Relaxed surfaces of CoB (Pnma)

Miller indices refer to the conventional cell with roughly a = 5.2 Å, b = 3.0 Å, c = 3.9 Å. A slab's termination, or an adsorbate's site, needn't be the most stable one. Unless it was free, the lattice is the bulk crystal's, which may come from another functional.

A (101) slab with B2 beyond the crystal's formula (B16Co14), relaxed in r2SCAN:
30
Lattice="3.0445 0 0 0 6.4201 0 0 0 24.5032" pbc="T T F"
Co 0.761 6.031 7.081
B 2.283 0.998 7.242
B 0.761 3.994 7.447
B 2.283 4.776 7.655
B 0.761 1.522 7.811
Co 2.283 2.817 8.18
Co 2.283 0.143 9.049
Co 0.761 4.509 9.365
Co 0.761 1.948 10.08
B 2.283 3.37 10.222
B 0.761 6.322 10.387
B 2.283 0.75 10.977
B 0.761 3.669 11.217
Co 2.283 5.126 11.317
Co 2.283 2.5 12.098
Co 0.761 0.467 12.405
Co 0.761 4.261 13.187
B 2.283 5.717 13.286
B 0.761 2.217 13.526
B 2.283 3.065 14.116
B 0.761 6.017 14.281
Co 2.283 1.018 14.423
Co 2.283 4.878 15.139
Co 0.761 2.824 15.454
Co 0.761 0.15 16.323
B 2.283 1.445 16.692
B 0.761 4.61 16.848
B 2.283 5.393 17.056
B 0.761 1.968 17.262
Co 2.283 3.356 17.423

A (101) slab with B2 beyond the crystal's formula (B32Co30), relaxed in r2SCAN:
62
Lattice="3.0445 0 0 0 12.8403 0 0 0 26.0802" pbc="T T F"
Co 0.761 10.929 7.257
Co 0.761 8.299 7.842
Co 0.761 1.963 7.862
B 2.283 9.822 7.878
B 2.283 3.336 8.017
B 0.761 12.76 8.083
B 0.761 6.275 8.245
B 2.283 7.089 8.425
B 2.283 0.766 8.526
B 0.761 3.87 8.58
B 0.761 10.04 8.949
Co 2.283 5.142 8.977
Co 2.283 11.636 9.006
Co 2.283 2.49 9.834
Co 2.283 8.92 9.782
Co 0.761 0.435 10.117
Co 0.761 6.847 10.148
Co 0.761 4.289 10.874
Co 0.761 10.683 10.896
B 2.283 5.71 11.014
B 2.283 12.14 11.01
B 0.761 2.247 11.175
B 0.761 8.639 11.21
B 2.283 3.093 11.767
B 2.283 9.501 11.769
B 0.761 6.009 12.004
B 0.761 12.45 11.99
Co 2.283 1.049 12.1
Co 2.283 7.471 12.104
Co 2.283 4.848 12.889
Co 2.283 11.271 12.883
Co 0.761 2.811 13.191
Co 0.761 9.229 13.197
Co 0.761 0.189 13.976
Co 0.761 6.61 13.98
B 2.283 1.651 14.076
B 2.283 8.05 14.09
B 0.761 4.567 14.313
B 0.761 10.999 14.311
B 2.283 5.413 14.905
B 2.283 11.861 14.871
B 0.761 1.95 15.066
B 0.761 8.36 15.07
Co 2.283 3.371 15.206
Co 2.283 9.817 15.185
Co 2.283 0.813 15.933
Co 2.283 7.225 15.963
Co 0.761 5.17 16.246
Co 0.761 11.58 16.299
Co 0.761 2.517 17.103
Co 0.761 8.864 17.074
B 2.283 10.459 17.131
B 2.283 3.789 17.5
B 0.761 6.894 17.554
B 0.761 0.571 17.655
B 2.283 1.385 17.836
B 2.283 7.74 17.997
B 0.761 4.324 18.064
Co 2.283 5.697 18.219
B 0.761 10.678 18.202
Co 2.283 12.201 18.238
Co 2.283 9.571 18.823

A (101) slab with B2 beyond the crystal's formula (B30Co28), relaxed in r2SCAN:
58
Lattice="6.089 0 0 3.0445 6.4201 0 0 0 24.5032" pbc="T T F"
B 6.851 1.999 7.139
Co 2.047 0.542 7.165
Co 5.566 0.54 7.164
B 3.806 5.411 7.261
B 5.29 2.548 7.451
B 2.322 2.554 7.45
B 3.806 1.598 7.683
B 5.316 5.038 8.011
B 8.384 5.032 8.007
Co 3.81 3.638 8.211
Co 6.847 3.643 8.242
Co 6.85 6.121 8.755
Co 3.806 6.221 9.111
Co 2.321 1.897 9.371
Co 5.291 1.895 9.376
Co 2.261 4.5 10.091
Co 5.35 4.501 10.102
B 3.806 3.033 10.228
B 6.85 3.025 10.193
B 2.293 0.11 10.4
B 5.32 0.109 10.407
B 6.853 5.673 10.925
B 3.803 5.676 11.022
B 2.279 2.752 11.208
B 5.333 2.755 11.213
Co 0.765 1.295 11.32
Co 3.802 1.266 11.314
Co 3.793 3.917 12.088
Co 6.863 3.907 12.086
Co 5.34 5.957 12.415
Co 8.36 5.966 12.417
Co 2.287 2.188 13.189
Co 5.324 2.158 13.183
B 0.756 0.699 13.29
B 3.81 0.701 13.295
B 5.331 4.198 13.482
B 2.28 4.2 13.578
B 3.796 3.344 14.103
B 6.858 3.345 14.096
B 2.283 0.421 14.275
B 5.328 0.429 14.31
Co 3.784 5.372 14.401
Co 6.872 5.374 14.412
Co 0.798 1.558 15.128
Co 3.768 1.557 15.132
Co 5.328 3.653 15.393
Co 2.283 3.753 15.748
Co 5.324 6.236 16.292
Co 8.375 6.231 16.261
B 3.818 4.835 16.492
B 6.838 4.842 16.496
B 2.283 1.856 16.82
B 0.799 0.906 17.052
B 3.767 0.9 17.053
B 5.327 4.463 17.242
Co 4.042 2.912 17.338
Co 6.612 2.914 17.339
B 5.327 1.455 17.364
